Relaxed structures: I41/amd HfSiO4(101) on Fm-3m MgSe(100)

3 cells of HfSiO4(101) on 6 of MgSe(100), with [1-1-1] along [001]; the film is strained by +4.3% and −1.9% in the plane and −0.9% along its normal. The learned potential PET-MAD placed the film on the substrate, for up to three pairs of terminations. DFT then relaxed up to 6 Å on each side of the interface, with the rest of the substrate held and the rest of the film rigid, and the same atoms of each slab alone.

The interface (30 Hf, 42 Mg, 120 O, 42 Se and 30 Si atoms), relaxed in r2SCAN+rVV10:
264
Lattice="3.8544 3.8544 0 -11.5633 11.5633 0 0 0 53.76" pbc="T T F"
Se -1.921 5.774 7.255
Se 1.934 5.774 7.255
Se -5.775 9.629 7.255
Se -1.921 9.629 7.255
Se -9.63 13.483 7.255
Se -5.775 13.483 7.255
Mg -3.849 3.851 7.468
Mg 0.005 3.851 7.468
Mg -7.704 7.705 7.468
Mg -3.849 7.705 7.468
Mg -11.558 11.559 7.468
Mg -7.704 11.559 7.468
Mg -1.926 1.928 9.992
Mg 1.928 1.928 9.992
Mg -5.781 5.783 9.992
Mg -1.926 5.783 9.992
Mg -9.635 9.637 9.992
Mg -5.781 9.637 9.992
Se -0.002 3.852 10.099
Se 3.853 3.852 10.099
Se -3.856 7.706 10.099
Se -0.002 7.706 10.099
Se -7.71 11.561 10.099
Se -3.856 11.561 10.099
Mg 0 0 12.787
Se -1.927 1.927 12.787
Se 1.927 1.927 12.787
Mg -3.854 3.854 12.787
Mg 0 3.854 12.787
Se -5.782 5.782 12.787
Se -1.927 5.782 12.787
Mg -7.709 7.709 12.787
Mg -3.854 7.709 12.787
Se -9.636 9.636 12.787
Se -5.782 9.636 12.787
Mg -7.709 11.563 12.787
Se 0 0 15.512
Mg -1.927 1.927 15.512
Mg 1.927 1.927 15.512
Se -3.854 3.854 15.512
Se 0 3.854 15.512
Mg -5.782 5.782 15.512
Mg -1.927 5.782 15.512
Se -7.709 7.709 15.512
Se -3.854 7.709 15.512
Mg -9.636 9.636 15.512
Mg -5.782 9.636 15.512
Se -7.709 11.563 15.512
Mg 0 0 18.238
Se -1.927 1.927 18.238
Se 1.927 1.927 18.238
Mg -3.854 3.854 18.238
Mg 0 3.854 18.238
Se -5.782 5.782 18.238
Se -1.927 5.782 18.238
Mg -7.709 7.709 18.238
Mg -3.854 7.709 18.238
Se -9.636 9.636 18.238
Se -5.782 9.636 18.238
Mg -7.709 11.563 18.238
Mg -5.82 9.544 20.92
Mg -9.666 9.721 20.937
Se -7.642 11.533 20.9
Se -3.923 11.54 20.863
Se 0.059 0.112 20.984
Se -0.006 3.816 21.008
Mg -5.796 5.821 20.954
Mg -1.967 5.758 20.952
Mg 1.861 5.796 20.969
Se -3.825 7.692 20.989
Mg -9.425 13.469 20.991
Se -0.092 7.728 21.072
Mg -4.277 11.496 23.327
Mg 0.093 0.423 23.647
Se 1.807 5.776 23.606
Mg 0.25 3.553 23.684
Se -5.904 6.013 23.748
Se -5.793 9.349 23.687
Se -9.654 9.774 23.689
Se -2.05 5.608 23.824
Mg -0.117 7.592 23.842
Se -9.216 13.571 23.802
Mg -3.475 7.846 24.431
Mg -7.728 10.571 25.168
O -0.059 3.249 25.936
O -0.664 7.264 25.929
O 0.319 0.613 25.953
Hf -6.081 7.552 26.109
Hf -7.346 13.964 26.055
Hf -0.753 5.179 26.206
O -6.763 12.005 26.264
O -3.995 8.019 26.4
O -6.404 9.571 26.482
O -9.133 10.482 26.549
O 1.219 5.473 26.619
O -5.321 5.778 26.591
Si 0.686 2.013 26.755
O -4.164 11.184 26.783
Si -4.306 4.631 26.989
O -2.678 4.96 27.041
Si -5.777 10.947 27.022
O -9.225 13.798 26.951
Si -4.057 7.978 28.041
Si -9.245 10.497 28.149
Si 1.108 5.402 28.194
O -5.682 7.776 28.231
O -7.019 14.114 28.198
O -0.528 5.195 28.29
O 0.436 1.999 28.409
O -0.649 8.234 28.598
O -5.84 11.062 28.638
O -3.514 9.301 28.825
O -3.121 6.914 28.865
O -8.243 9.464 28.925
O -8.736 11.828 28.917
O -2.221 2.859 28.97
O 2.008 4.302 28.969
Hf -3.686 11.347 29.248
Hf -8.888 13.893 29.177
Hf -2.417 4.912 29.254
Hf -0.729 1.869 30.264
Hf -2.027 8.29 30.258
Hf -7.177 10.877 30.296
O -0.853 3.935 30.625
O -1.372 6.315 30.624
O -6.01 6.505 30.605
O -6.486 8.89 30.611
O -7.284 12.925 30.611
O -7.763 15.3 30.582
O 1.436 2.168 30.858
O -3.702 4.768 30.882
O -4.949 11.166 30.89
Si -0.365 5.274 31.381
O 1.252 5.52 31.377
Si -5.505 7.844 31.381
O -3.888 8.09 31.377
O -9.027 10.66 31.377
Si -6.789 14.268 31.381
O -0.355 1.911 32.491
Si 1.262 2.159 32.488
Si -3.878 4.729 32.488
O -1.64 8.335 32.491
O -6.779 10.905 32.491
Si -5.162 11.153 32.488
O -0.557 5.231 32.99
O -5.696 7.801 32.99
O -6.981 14.225 32.99
O 1.777 3.476 33.276
O -2.914 3.682 33.294
O -3.362 6.045 33.276
O -8.502 8.615 33.276
O -4.199 10.107 33.294
O -9.338 12.676 33.294
Hf 1.654 5.539 33.578
Hf -3.485 8.109 33.578
Hf -8.625 10.678 33.578
Hf -1.826 5.046 34.663
Hf -6.965 7.615 34.663
Hf -8.25 14.039 34.663
O -1.111 3.048 34.946
O -2.396 9.472 34.946
O -7.535 12.042 34.946
O -0.667 0.685 34.966
O -1.952 7.109 34.966
O -7.092 9.678 34.966
O 0.385 5.354 35.25
O -4.754 7.924 35.25
O -9.893 10.494 35.25
O 1.468 2.247 35.748
O -3.671 4.817 35.748
O -4.956 11.241 35.748
Si -0.149 2.002 35.752
Si -1.434 8.426 35.752
Si -6.573 10.995 35.752
O -1.424 5.062 36.862
Si 0.193 5.31 36.859
O -6.563 7.632 36.862
Si -4.946 7.88 36.859
Si -10.085 10.45 36.859
O -7.848 14.056 36.862
O -0.34 1.958 37.361
O -1.625 8.382 37.361
O -6.765 10.952 37.361
O 0.708 6.627 37.647
O -4.431 9.197 37.647
O -9.57 11.766 37.647
O 1.157 4.264 37.665
O -3.982 6.834 37.665
O -9.121 9.403 37.665
Hf 1.87 2.266 37.949
Hf -3.269 4.836 37.949
Hf -4.554 11.26 37.949
Hf -1.609 1.773 39.034
Hf -2.894 8.197 39.034
Hf -8.034 10.766 39.034
O 2.96 3.63 39.317
O -1.736 3.836 39.337
O -2.179 6.199 39.317
O -7.318 8.769 39.317
O -3.021 10.26 39.337
O -8.16 12.83 39.337
O 0.602 2.081 39.622
O -4.537 4.651 39.622
O -5.822 11.075 39.622
Si -1.218 5.153 40.123
O 0.399 5.399 40.12
Si -6.357 7.722 40.123
O -4.74 7.968 40.12
O -9.879 10.538 40.12
Si -7.642 14.146 40.123
O -1.207 1.789 41.234
Si 0.41 2.037 41.231
O -2.492 8.213 41.234
Si -0.875 8.461 41.231
O -7.631 10.783 41.234
Si -6.015 11.031 41.231
O -1.409 5.109 41.732
O -6.548 7.679 41.732
O -7.833 14.103 41.732
O 0.918 3.376 41.982
O -4.222 5.945 41.982
O 0.102 7.417 42.007
O -5.037 9.986 42.007
O -5.507 12.369 41.982
O -10.176 12.556 42.007
Hf 0.769 5.429 42.344
Hf -4.37 7.998 42.344
Hf -9.51 10.568 42.344
Hf -2.638 4.966 43.389
Hf -3.923 11.39 43.389
Hf -9.062 13.96 43.389
O -2.019 2.976 43.686
O 2.279 4.443 43.689
O -2.86 7.013 43.689
O -3.304 9.4 43.686
O -7.999 9.582 43.689
O -8.443 11.97 43.686
O -0.502 5.308 44.097
O -5.641 7.877 44.097
O -6.926 14.301 44.097
O 0.558 2.161 44.321
O -4.582 4.73 44.321
O -5.867 11.155 44.321
Si -1.095 1.907 44.484
Si -2.38 8.331 44.484
Si -7.519 10.901 44.484
O -2.338 5.033 45.69
O -7.477 7.603 45.69
O -8.762 14.027 45.69
Si -0.675 5.294 45.77
Si -5.814 7.864 45.77
Si -7.099 14.288 45.77
O -1.163 1.869 46.064
O -2.448 8.293 46.064
O -7.587 10.863 46.064
Hf 0.835 2.241 46.321
Hf -4.304 4.811 46.321
Hf -5.589 11.235 46.321
O 0.175 4.125 46.481
O -4.964 6.695 46.481
O -0.336 6.68 46.517
O -5.475 9.25 46.517
O -10.614 11.819 46.517
O -6.249 13.119 46.481

The strained slab of I41/amd HfSiO4(101) alone (30 Hf, 120 O and 30 Si atoms), relaxed in r2SCAN+rVV10:
180
Lattice="3.8544 3.8544 0 -11.5633 11.5633 0 0 0 33.6" pbc="T T F"
O 0.379 0.627 6.58
O -0.134 3.18 6.617
O -5.274 5.75 6.617
O -0.906 7.051 6.58
O -6.045 9.621 6.58
O -6.559 12.174 6.617
Hf -0.799 5.066 6.78
Hf -5.939 7.635 6.78
Hf -7.223 14.059 6.78
O 1.198 5.432 7.048
O -3.941 8.001 7.048
O -9.08 10.571 7.047
Si 0.717 2.012 7.337
Si -4.423 4.582 7.337
Si -5.707 11.006 7.337
O -2.762 4.843 7.416
O -4.047 11.268 7.416
O -9.186 13.837 7.416
Si 1.13 5.399 8.627
Si -4.01 7.969 8.627
Si -9.149 10.539 8.627
O -0.524 5.148 8.78
O -5.663 7.718 8.78
O -6.948 14.142 8.78
O 0.533 1.997 9.002
O -0.752 8.421 9.002
O -5.891 10.991 9.002
O -2.248 2.864 9.422
O 2.048 4.328 9.427
O -3.091 6.897 9.427
O -3.533 9.288 9.422
O -8.23 9.467 9.427
O -8.672 11.858 9.422
Hf -2.458 4.912 9.721
Hf -3.743 11.336 9.721
Hf -8.882 13.906 9.721
Hf -0.733 1.88 10.766
Hf -2.018 8.304 10.766
Hf -7.157 10.873 10.766
O -0.867 3.934 11.119
O -1.351 6.313 11.098
O -6.007 6.504 11.119
O -6.491 8.882 11.097
O -7.292 12.928 11.119
O -7.775 15.306 11.097
O 1.442 2.179 11.366
O -3.697 4.749 11.366
O -4.982 11.173 11.366
Si -0.364 5.275 11.875
O 1.253 5.521 11.872
Si -5.504 7.845 11.875
O -3.887 8.091 11.872
O -9.026 10.66 11.872
Si -6.788 14.269 11.875
O -0.354 1.911 12.986
Si 1.263 2.16 12.983
Si -3.877 4.729 12.983
O -1.639 8.336 12.986
O -6.778 10.905 12.986
Si -5.162 11.153 12.983
O -0.556 5.231 13.484
O -5.695 7.801 13.484
O -6.98 14.225 13.484
O 1.778 3.476 13.77
O -2.913 3.683 13.788
O -3.362 6.046 13.77
O -8.501 8.616 13.77
O -4.198 10.107 13.788
O -9.337 12.677 13.788
Hf 1.655 5.54 14.072
Hf -3.484 8.109 14.072
Hf -8.624 10.679 14.072
Hf -1.825 5.046 15.157
Hf -6.964 7.616 15.157
Hf -8.249 14.04 15.157
O -1.11 3.049 15.44
O -2.395 9.473 15.44
O -7.534 12.042 15.44
O -0.666 0.685 15.461
O -1.951 7.109 15.461
O -7.091 9.679 15.461
O 0.386 5.355 15.745
O -4.753 7.924 15.745
O -9.892 10.494 15.745
Si -0.148 2.002 16.247
O 1.469 2.248 16.243
O -3.67 4.818 16.243
Si -1.433 8.426 16.247
Si -6.572 10.996 16.247
O -4.955 11.242 16.243
O -1.423 5.063 17.357
Si 0.194 5.311 17.354
O -6.562 7.632 17.357
Si -4.945 7.88 17.354
Si -10.084 10.45 17.354
O -7.847 14.056 17.357
O -0.34 1.959 17.855
O -1.624 8.383 17.855
O -6.764 10.952 17.855
O 0.709 6.628 18.142
O -4.43 9.197 18.142
O -9.569 11.767 18.142
O 1.158 4.264 18.16
O -3.981 6.834 18.16
O -9.121 9.404 18.16
Hf 1.871 2.267 18.444
Hf -3.268 4.836 18.444
Hf -4.553 11.26 18.444
Hf -1.609 1.773 19.528
Hf -2.893 8.197 19.528
Hf -8.033 10.767 19.528
O 2.961 3.63 19.811
O -1.735 3.837 19.832
O -2.178 6.2 19.811
O -7.318 8.77 19.811
O -3.02 10.261 19.832
O -8.159 12.83 19.832
O 0.603 2.082 20.116
O -4.537 4.652 20.116
O -5.821 11.076 20.116
Si -1.217 5.153 20.618
O 0.4 5.399 20.614
Si -6.356 7.723 20.618
O -4.739 7.969 20.614
O -9.878 10.538 20.614
Si -7.641 14.147 20.618
O -1.206 1.79 21.728
Si 0.41 2.038 21.725
O -2.491 8.214 21.728
Si -0.874 8.462 21.725
O -7.63 10.784 21.728
Si -6.014 11.032 21.725
O -1.408 5.11 22.227
O -6.547 7.679 22.227
O -7.832 14.104 22.227
O 0.918 3.376 22.477
O -4.221 5.946 22.477
O 0.103 7.417 22.501
O -5.036 9.987 22.501
O -5.506 12.37 22.477
O -10.175 12.556 22.501
Hf 0.77 5.429 22.838
Hf -4.37 7.999 22.838
Hf -9.509 10.569 22.838
Hf -2.637 4.967 23.884
Hf -3.922 11.391 23.884
Hf -9.062 13.96 23.884
O -2.018 2.976 24.181
O 2.28 4.444 24.184
O -2.859 7.013 24.184
O -3.303 9.4 24.181
O -7.998 9.583 24.184
O -8.442 11.97 24.181
O -0.501 5.308 24.592
O -5.64 7.878 24.592
O -6.925 14.302 24.592
O 0.559 2.161 24.816
O -4.581 4.731 24.816
O -5.866 11.155 24.816
Si -1.094 1.908 24.979
Si -2.379 8.332 24.979
Si -7.519 10.901 24.979
O -2.337 5.034 26.185
O -7.476 7.603 26.185
O -8.761 14.027 26.185
Si -0.674 5.294 26.265
Si -5.813 7.864 26.265
Si -7.098 14.288 26.265
O -1.162 1.869 26.558
O -2.447 8.293 26.558
O -7.586 10.863 26.558
Hf 0.836 2.242 26.815
Hf -4.303 4.811 26.815
Hf -5.588 11.235 26.815
O 0.176 4.126 26.975
O -4.963 6.695 26.975
O -0.335 6.681 27.011
O -5.474 9.25 27.011
O -10.613 11.82 27.011
O -6.248 13.12 26.975
